Relaxed crystal structures

CuTi3N2 (P63/mmc), relaxed in r2SCAN:
{"group": "P6_3/mmc", "cell": {"a": 2.997, "c": 17.645}, "sites": [["Ti", "2a", 0, 0, 0], ["Cu", "2b", 0, 0, 0.25], ["Ti", "4f", "1/3", "2/3", 0.1335], ["N", "4f", "1/3", "2/3", 0.571]]}

Ti7Hg3C6 (P-3m1), relaxed in r2SCAN:
{"group": "P-3m1", "cell": {"a": 3.105, "c": 24.402}, "sites": [["Ti", "1a", 0, 0, 0], ["C", "2d", "1/3", "2/3", 0.0508], ["Ti", "2d", "2/3", "1/3", 0.1001], ["C", "2c", 0, 0, 0.1526], ["Ti", "2d", "1/3", "2/3", 0.1997], ["C", "2d", "2/3", "1/3", 0.2565], ["Ti", "2c", 0, 0, 0.298], ["Hg", "2d", "1/3", "2/3", 0.3936], ["Hg", "1b", 0, 0, 0.5]]}

Hg (Fm-3m), no spin, relaxed in r2SCAN:
{"group": "Fm-3m", "cell": {"a": 4.798}, "sites": [["Hg", "4a", 0, 0, 0]]}

Ti3ZnC2O2 (P-3m1), relaxed in r2SCAN:
{"group": "P-3m1", "cell": {"a": 3.005, "c": 11.476}, "sites": [["Ti", "1a", 0, 0, 0], ["C", "2d", "1/3", "2/3", 0.111], ["Ti", "2d", "2/3", "1/3", 0.2183], ["O", "2c", 0, 0, 0.3101], ["Zn", "1b", 0, 0, 0.5]]}

TiHgInB (P-3m1), relaxed in r2SCAN:
{"group": "P-3m1", "cell": {"a": 3.086, "c": 17.103}, "sites": [["B", "2d", "1/3", "2/3", -0.0004], ["Ti", "2c", 0, 0, 0.0894], ["In", "2d", "1/3", "2/3", 0.2297], ["Hg", "2d", "2/3", "1/3", 0.4075]]}

Ti2HgBC (R-3m), no spin, relaxed in r2SCAN:
{"group": "R-3m", "cell": {"a": 3.091, "c": 45.532}, "sites": [["B", "6c", 0, 0, 0.3328], ["Ti", "6c", 0, 0, 0.0356], ["C", "6c", 0, 0, 0.3972], ["Ti", "6c", 0, 0, 0.7533], ["Hg", "6c", 0, 0, 0.1382]]}

Ti5Hg3B4CN (P3m1), relaxed in r2SCAN:
{"group": "P3m1", "cell": {"a": 3.076, "c": 20.839}, "sites": [["Ti", "1a", 0, 0, 0], ["B", "1b", "1/3", "2/3", 0.0764], ["B", "1c", "2/3", "1/3", 0.0776], ["Ti", "1a", 0, 0, 0.1549], ["C", "1b", "1/3", "2/3", 0.2166], ["Ti", "1c", "2/3", "1/3", 0.2663], ["Hg", "1a", 0, 0, 0.3783], ["Hg", "1c", "2/3", "1/3", 0.5024], ["Hg", "1a", 0, 0, 0.6268], ["Ti", "1c", "2/3", "1/3", 0.7379], ["N", "1b", "1/3", "2/3", 0.7853], ["Ti", "1a", 0, 0, 0.8467], ["B", "1b", "1/3", "2/3", 0.9244], ["B", "1c", "2/3", "1/3", 0.9235]]}

Ti5Hg3B4CN (P3m1), no spin, relaxed in r2SCAN:
{"group": "P3m1", "cell": {"a": 3.074, "c": 21.404}, "sites": [["Ti", "1a", 0, 0, 0], ["B", "1b", "1/3", "2/3", 0.0744], ["B", "1c", "2/3", "1/3", 0.0756], ["Ti", "1a", 0, 0, 0.1508], ["C", "1b", "1/3", "2/3", 0.211], ["Ti", "1c", "2/3", "1/3", 0.2594], ["Hg", "1a", 0, 0, 0.3691], ["Hg", "1a", 0, 0, 0.5027], ["Hg", "1a", 0, 0, 0.6362], ["Ti", "1c", "2/3", "1/3", 0.7447], ["N", "1b", "1/3", "2/3", 0.7909], ["Ti", "1a", 0, 0, 0.8507], ["B", "1b", "1/3", "2/3", 0.9264], ["B", "1c", "2/3", "1/3", 0.9255]]}

Ti5Hg3B4CN (P3m1), relaxed in r2SCAN:
{"group": "P3m1", "cell": {"a": 3.074, "c": 21.404}, "sites": [["Ti", "1a", 0, 0, 0], ["B", "1b", "1/3", "2/3", 0.0745], ["B", "1c", "2/3", "1/3", 0.0756], ["Ti", "1a", 0, 0, 0.1508], ["C", "1b", "1/3", "2/3", 0.211], ["Ti", "1c", "2/3", "1/3", 0.2594], ["Hg", "1a", 0, 0, 0.3691], ["Hg", "1a", 0, 0, 0.5027], ["Hg", "1a", 0, 0, 0.6362], ["Ti", "1c", "2/3", "1/3", 0.7447], ["N", "1b", "1/3", "2/3", 0.7909], ["Ti", "1a", 0, 0, 0.8507], ["B", "1b", "1/3", "2/3", 0.9264], ["B", "1c", "2/3", "1/3", 0.9255]]}

Ti5Hg3B4CN (P3m1), relaxed in PBEsol:
{"group": "P3m1", "cell": {"a": 3.054, "c": 21.201}, "sites": [["Ti", "1a", 0, 0, 0], ["B", "1b", "1/3", "2/3", 0.0745], ["B", "1c", "2/3", "1/3", 0.0753], ["Ti", "1a", 0, 0, 0.1507], ["C", "1b", "1/3", "2/3", 0.2103], ["Ti", "1c", "2/3", "1/3", 0.2595], ["Hg", "1a", 0, 0, 0.3691], ["Hg", "1a", 0, 0, 0.5026], ["Hg", "1a", 0, 0, 0.6361], ["Ti", "1c", "2/3", "1/3", 0.7447], ["N", "1b", "1/3", "2/3", 0.7915], ["Ti", "1a", 0, 0, 0.8503], ["B", "1b", "1/3", "2/3", 0.9264], ["B", "1c", "2/3", "1/3", 0.9256]]}

Ti4Hg2InC3 (R3m), relaxed in r2SCAN:
{"group": "R3m", "cell": {"a": 3.134, "c": 52.483}, "sites": [["Ti", "3a", 0, 0, 0], ["C", "3a", 0, 0, 0.3526], ["Ti", "3a", 0, 0, 0.7117], ["C", "3a", 0, 0, 0.0675], ["Ti", "3a", 0, 0, 0.4233], ["C", "3a", 0, 0, 0.7826], ["Ti", "3a", 0, 0, 0.135], ["Hg", "3a", 0, 0, 0.5126], ["Hg", "3a", 0, 0, 0.5667], ["In", "3a", 0, 0, 0.621]]}

Ti4Hg2TlC3 (R3m), relaxed in r2SCAN:
{"group": "R3m", "cell": {"a": 3.146, "c": 52.637}, "sites": [["Ti", "3a", 0, 0, 0], ["C", "3a", 0, 0, 0.3522], ["Ti", "3a", 0, 0, 0.7114], ["C", "3a", 0, 0, 0.0671], ["Ti", "3a", 0, 0, 0.4227], ["C", "3a", 0, 0, 0.7819], ["Ti", "3a", 0, 0, 0.1341], ["Hg", "3a", 0, 0, 0.5116], ["Hg", "3a", 0, 0, 0.5653], ["Tl", "3a", 0, 0, 0.6202]]}

Ti4Hg2InC3 (P3m1), relaxed in r2SCAN:
{"group": "P3m1", "cell": {"a": 3.136, "c": 17.196}, "sites": [["Ti", "1a", 0, 0, 0], ["C", "1b", "1/3", "2/3", 0.0589], ["Ti", "1c", "2/3", "1/3", 0.1376], ["C", "1a", 0, 0, 0.2063], ["Ti", "1b", "1/3", "2/3", 0.2747], ["C", "1c", "2/3", "1/3", 0.3539], ["Ti", "1a", 0, 0, 0.4121], ["Hg", "1b", "1/3", "2/3", 0.5459], ["Hg", "1c", "2/3", "1/3", 0.6964], ["In", "1c", "2/3", "1/3", 0.8607]]}

Ti4Hg2InC3 (R3m), relaxed in r2SCAN:
{"group": "R3m", "cell": {"a": 3.134, "c": 51.629}, "sites": [["Ti", "3a", 0, 0, 0], ["C", "3a", 0, 0, 0.6863], ["Ti", "3a", 0, 0, 0.3792], ["C", "3a", 0, 0, 0.0687], ["Ti", "3a", 0, 0, 0.7582], ["C", "3a", 0, 0, 0.4513], ["Ti", "3a", 0, 0, 0.1373], ["Hg", "3a", 0, 0, 0.8486], ["Hg", "3a", 0, 0, 0.2321], ["In", "3a", 0, 0, 0.2868]]}
